Relaxed structures: amorphous Co70Hf18Al12

A learned potential made each cell by melting and quenching, and DFT then relaxed it at 0 K.

A cell of the glass, with its volume free (12 Al, 70 Co and 18 Hf atoms), relaxed in r2SCAN:
100
Lattice="10.9055 0 0 0 10.9055 0 0 0 10.9055" pbc="T T T"
Hf 9.317 1.079 0.022
Co 0.776 4.607 0.063
Hf 6.088 1.462 0.417
Al 4.307 3.781 0.397
Co 3.463 8.179 0.491
Co 5.55 9.851 0.505
Co 7.589 5.939 0.617
Co 3.493 10.363 1.25
Co 2.125 3.274 1.277
Co 7.866 3.419 1.282
Co 7.69 10.054 1.282
Al 1.338 0.836 1.494
Hf 10.42 6.187 1.456
Hf 2.731 6.028 1.575
Co 8.432 7.867 1.82
Hf 1.184 8.868 1.887
Co 3.886 1.599 1.973
Co 5.765 5.099 2.026
Hf 5.583 7.788 1.989
Co 9.905 10.488 2.115
Hf 10.434 3.007 2.205
Co 8.016 1.218 2.293
Co 6.016 2.679 2.705
Co 8.208 5.203 2.757
Co 3.919 3.828 2.883
Hf 5.855 0.016 3.181
Co 3.244 8.234 3.206
Co 1.517 4.555 3.416
Al 2.157 2.19 3.562
Co 1.087 6.864 3.728
Co 7.802 9.255 3.651
Co 0.557 0.306 3.829
Co 8.264 3.158 3.766
Co 4.243 6.06 3.793
Co 9.318 7.055 3.766
Al 3.102 10.573 3.797
Co 6.92 6.814 3.924
Co 10.244 9.096 3.993
Co 10.252 4.958 4.136
Hf 9.038 0.721 4.536
Co 4.366 1.933 4.503
Hf 6.104 4.364 4.623
Co 1.458 9.091 4.929
Al 0.212 2.843 5.091
Hf 5.211 8.368 5.099
Al 3.173 3.977 5.248
Co 8.366 5.489 5.41
Co 2.801 7.043 5.438
Al 6.55 1.803 5.647
Co 8.054 8.073 5.638
Co 4.819 0.049 5.684
Co 1.944 0.769 5.672
Co 1.201 5.258 5.766
Co 7.121 10.277 5.9
Co 8.814 2.884 5.954
Hf 10.602 7.343 6.074
Co 4.728 5.736 6.186
Co 9.615 9.804 6.289
Co 3.185 9.457 6.486
Co 10.751 1.051 6.663
Co 10.132 4.603 6.675
Co 6.691 6.564 6.662
Co 4.841 3.369 6.86
Co 1.546 3.153 7.081
Co 0.968 9.907 7.138
Co 8.39 0.946 7.379
Co 2.85 5.258 7.439
Co 1.894 7.657 7.521
Hf 3.546 1.289 7.594
Co 4.315 7.472 7.649
Hf 7.179 3.956 7.653
Co 8.84 6.255 7.722
Al 5.358 9.726 7.702
Co 6.156 1.078 7.947
Hf 8.102 8.827 8.2
Hf 10.162 2.829 8.48
Co 1.228 1.043 8.639
Co 10.656 8.397 8.6
Hf 0.413 5.733 8.708
Co 10.011 10.72 8.673
Co 4.767 4.93 8.794
Al 6.766 6.434 9.133
Co 5.057 2.677 9.238
Al 2.434 3.53 9.326
Hf 2.63 9.495 9.349
Co 7.693 2.282 9.463
Co 4.691 0.065 9.641
Al 3.011 6.543 9.61
Co 5.131 8.323 9.641
Co 7.207 10.611 9.706
Co 9.195 6.865 9.991
Co 6.57 4.208 10.347
Co 2.939 1.318 10.444
Co 9.302 4.238 10.513
Co 0.647 10.482 10.537
Co 0.561 2.264 10.629
Co 0.964 7.505 10.586
Co 7.222 8.243 10.701
Co 5.098 6.195 10.858
Al 9.712 9.026 10.857

A cell of the glass, with its volume free (12 Al, 70 Co and 18 Hf atoms), relaxed in r2SCAN:
100
Lattice="10.9058 0 0 0 10.9058 0 0 0 10.9058" pbc="T T T"
Al 10.706 6.03 0.023
Co 8.41 0.939 0.23
Co 6.729 10.009 0.385
Hf 4.027 3.702 0.541
Hf 2.725 6.893 0.517
Co 10.816 1.844 0.675
Co 4.582 8.695 0.656
Al 7.832 5.79 0.775
Co 5.335 5.966 1.014
Co 2.371 1.878 1.104
Co 0.239 8.696 1.236
Co 1.354 4.248 1.313
Co 6.8 3.181 1.407
Co 6.852 7.948 1.488
Hf 4.4 0.107 1.609
Co 8.523 9.562 1.877
Co 6.937 0.776 2.092
Co 10.048 4.559 2.099
Co 9.294 7.208 2.057
Co 9.939 0.268 2.201
Co 2.384 8.807 2.198
Co 8.887 2.345 2.335
Co 0.699 6.539 2.403
Hf 1.491 0.228 2.644
Co 4.934 2.273 2.626
Co 0.28 2.562 2.802
Co 3.155 5.415 2.761
Al 4.624 7.502 2.751
Co 7.959 4.468 2.925
Co 5.395 4.564 2.989
Co 2.789 3.143 3.052
Co 6.164 9.569 3.12
Co 6.848 6.417 3.253
Hf 10.565 8.886 3.743
Co 0.96 4.679 3.783
Co 8.057 8.356 3.91
Co 3.631 9.724 3.912
Al 6.977 2.311 4.05
Co 8.074 10.868 4.023
Co 3.378 1.16 4.23
Al 9.462 6.098 4.154
Hf 2.34 7.31 4.4
Co 10.245 0.814 4.452
Co 1.339 2.375 4.843
Co 4.684 3.206 4.799
Co 4.78 5.931 4.843
Co 5.287 8.316 4.935
Hf 9.544 3.342 4.985
Co 6.896 4.504 5.15
Co 2.743 4.461 5.273
Hf 5.38 0.207 5.413
Al 7.109 6.812 5.629
Hf 1.613 10.67 5.754
Co 9.398 7.685 5.971
Co 7.189 9.335 5.966
Co 0.701 8.226 6.08
Al 9.468 10.013 6.111
Co 7.907 1.131 6.244
Hf 0.569 5.669 6.244
Co 3.554 8.793 6.329
Co 6.221 2.689 6.555
Co 10.214 1.158 6.816
Co 4.597 4.662 6.753
Co 9.018 5.573 6.753
Co 3.036 6.574 6.861
Hf 3.4 2.142 6.95
Al 0.699 2.967 7.081
Co 5.283 7.051 7.252
Co 5.619 9.301 7.638
Co 9.237 3.385 7.669
Co 2.441 4.405 7.862
Hf 6.885 4.912 7.937
Al 7.975 7.86 7.855
Co 3.557 10.538 7.909
Co 5.563 0.903 7.999
Al 1.729 8.914 7.985
Co 1.362 0.528 8.247
Co 10.395 7.264 8.257
Co 10.385 9.807 8.414
Co 10.805 4.829 8.61
Co 7.47 2.354 8.709
Co 1.677 6.585 8.719
Hf 7.804 10.676 8.689
Co 4.968 3.152 8.8
Co 3.71 8.156 9.025
Co 9.991 1.425 9.117
Al 4.172 5.551 9.145
Co 8.686 5.93 9.374
Co 3.728 1.336 9.715
Hf 1.488 2.585 9.718
Co 5.038 10.188 9.787
Hf 6.102 7.507 9.858
Co 0.765 8.232 10.037
Co 1.894 4.91 10.172
Co 6.385 4.385 10.34
Al 6.085 1.585 10.537
Hf 9.03 3.51 10.472
Hf 8.994 8.337 10.492
Hf 2.283 10.194 10.509
Co 10.454 10.597 10.724

A cell of the glass, with its volume free (12 Al, 70 Co and 18 Hf atoms), relaxed in r2SCAN:
100
Lattice="10.9187 0 0 0 10.9187 0 0 0 10.9187" pbc="T T T"
Co 0.131 4.275 0.04
Hf 5.218 8.886 0.027
Al 1.786 2.525 0.059
Co 1.247 6.503 0.058
Co 9.518 10.438 0.224
Al 10.216 8.237 0.565
Hf 2.154 9.054 0.582
Co 5.377 0.831 0.74
Hf 9.836 2.026 0.869
Co 6.889 2.821 0.871
Co 3.627 6.599 0.974
Co 0.918 0.301 1.224
Co 8.69 4.499 1.199
Co 8.118 6.788 1.468
Al 7.799 9.248 1.635
Co 1.9 4.761 1.681
Co 10.531 6.084 1.662
Co 7.551 0.709 1.792
Hf 4.199 3.263 1.783
Co 3.48 0.263 1.949
Co 5.944 7.403 2.101
Co 6.438 4.788 2.239
Co 3.76 8.637 2.335
Co 1.649 2.158 2.446
Co 9.925 10.598 2.417
Co 5.665 9.981 2.49
Co 10.706 3.889 2.614
Al 1.927 7.063 2.761
Co 4.254 5.729 3.033
Co 5.681 1.36 3.24
Hf 8.007 3.144 3.394
Co 8.801 5.564 3.389
Hf 9.847 8.155 3.38
Co 10.565 1.714 3.557
Hf 1.583 10.068 3.714
Co 8.449 0.749 3.934
Co 0.217 5.939 3.943
Co 7.401 7.864 3.876
Co 3.298 1.729 3.983
Hf 2.179 4.242 4.216
Co 4.095 10.416 4.179
Co 5.184 3.456 4.384
Al 6.521 5.681 4.399
Hf 4.588 7.916 4.577
Hf 6.68 10.261 4.933
Co 10.171 10.526 4.86
Co 10.186 4.053 4.994
Co 1.214 1.937 5.152
Co 2.395 6.671 5.214
Co 0.386 7.941 5.4
Co 7.192 1.941 5.526
Co 4.912 1.313 5.601
Co 4.309 5.223 5.596
Al 8.936 6.288 5.681
Co 2.614 8.956 5.921
Co 7.887 4.14 6.039
Co 6.607 7.789 6.043
Al 2.715 0.362 6.099
Al 8.884 8.803 6.138
Hf 9.777 1.928 6.294
Co 0.467 5.678 6.276
Al 3.36 3.003 6.48
Co 4.763 9.976 6.614
Co 6.175 5.722 6.804
Co 5.753 3.335 6.913
Co 0.92 3.52 6.933
Co 4.162 7.315 7.134
Hf 0.355 9.886 7.088
Co 2.599 5.252 7.195
Co 8.528 10.909 7.229
Al 6.257 0.956 7.505
Co 1.736 7.39 7.463
Co 9.614 4.606 7.577
Co 10.27 7.219 7.619
Co 3.865 1.248 7.98
Co 7.999 2.522 7.976
Co 8.036 6.922 8.033
Hf 6.649 9.214 8.119
Al 1.465 1.296 8.356
Co 4.533 5.013 8.367
Co 7.156 4.696 8.538
Hf 3.111 9.517 8.532
Co 2.507 3.341 8.83
Co 5.756 7.011 8.817
Co 9.91 0.881 8.93
Co 0.94 5.442 8.859
Co 10.665 3.069 8.989
Al 9.326 9.135 9.025
Co 0.714 8.106 9.381
Co 5.168 10.871 9.369
Co 3.263 6.937 9.477
Hf 5.106 2.729 9.608
Co 0.605 10.418 9.861
Co 8.388 3.396 10.044
Hf 9.393 5.972 9.979
Hf 7.521 0.578 10.068
Co 7.628 7.975 10.413
Co 3.106 0.548 10.518
Co 3.112 4.784 10.455
Hf 5.949 5.6 10.86

A cell of the glass, with its volume free (12 Al, 70 Co and 18 Hf atoms), relaxed in r2SCAN:
100
Lattice="10.9089 0 0 0 10.9089 0 0 0 10.9089" pbc="T T T"
Co 1.912 0.659 0.057
Co 2.5 8.421 0.419
Hf 4.537 10.091 0.442
Al 6.016 1.52 0.526
Co 7.169 6.114 0.619
Co 7.859 10.5 0.604
Co 0.443 7.413 0.685
Hf 3.404 2.643 0.787
Al 10.341 0.491 0.967
Hf 0.403 3.167 0.993
Co 4.713 7.465 1.002
Co 9.017 4.357 1.305
Co 9.849 9.028 1.263
Co 6.892 3.625 1.351
Co 4.851 5.178 1.543
Co 8.164 1.608 1.846
Hf 6.998 8.44 1.934
Co 9.119 6.731 1.992
Co 0.424 5.58 2.122
Hf 1.57 9.903 2.189
Co 2.57 4.341 2.359
Co 6.471 0.125 2.516
Co 3.831 0.805 2.485
Hf 2.735 6.987 2.623
Co 1.308 1.501 2.844
Co 5.152 3.02 2.769
Al 6.855 5.461 3.043
Co 9.911 2.131 3.21
Co 10.856 8.033 3.207
Al 4.404 9.456 3.169
Hf 9.263 10.331 3.32
Co 9.383 4.713 3.623
Al 7.583 2.939 3.738
Co 0.62 3.685 3.801
Co 5.432 7.449 3.847
Co 4.428 5.204 3.878
Co 0.142 6.109 4.425
Co 6.819 9.631 4.36
Hf 3.019 2.7 4.469
Hf 8.461 7.307 4.493
Co 2.66 10.769 4.497
Co 2.261 5.431 4.566
Hf 5.47 0.967 4.688
Co 2.14 8.255 4.653
Co 0.479 9.822 4.79
Co 8.23 0.955 4.928
Co 5.698 3.751 5.082
Co 9.584 3.148 5.521
Co 7.878 4.772 5.485
Hf 0.331 1.218 5.61
Co 6.058 6.094 5.578
Co 4.414 9.486 5.589
Al 3.879 7.056 5.805
Co 10.628 7.995 5.829
Co 1.018 4.08 6.025
Co 6.348 8.427 6.186
Co 3.701 4.631 6.315
Hf 8.781 9.832 6.395
Al 7.336 2.459 6.463
Co 10.063 5.483 6.458
Co 3.476 0.533 6.625
Co 1.506 6.477 6.569
Co 4.801 2.516 6.803
Co 6.372 0.191 6.959
Co 8.01 6.719 6.958
Hf 2.099 8.993 7.121
Co 2.443 2.731 7.221
Co 9.12 1.244 7.645
Co 10.848 2.821 7.774
Hf 6.069 4.676 7.77
Co 10.819 10.092 7.761
Co 8.745 4.036 7.853
Co 5.561 7.211 7.912
Co 3.451 6.131 8.105
Co 4.921 9.658 8.106
Al 1.585 0.767 8.204
Hf 10.155 7.474 8.348
Co 7.514 8.725 8.29
Al 1.164 4.985 8.381
Co 6.611 2.315 8.72
Co 3.737 3.89 8.869
Hf 4.278 1.284 9.02
Co 7.581 6.502 9.191
Co 1.573 7.373 9.273
Al 6.791 10.797 9.34
Co 2.812 10.033 9.409
Al 3.932 7.955 9.521
Co 9.145 10.16 9.47
Co 10.761 1.22 9.61
Co 1.717 2.877 9.585
Co 10.253 3.978 9.709
Co 7.783 4.432 10.003
Co 5.239 5.981 10.043
Al 0.521 9.553 10.14
Co 6.273 8.306 10.204
Hf 8.582 2.054 10.254
Co 5.497 3.711 10.413
Co 8.6 8.087 10.564
Co 9.8 5.958 10.661
Hf 2.58 5.537 10.824
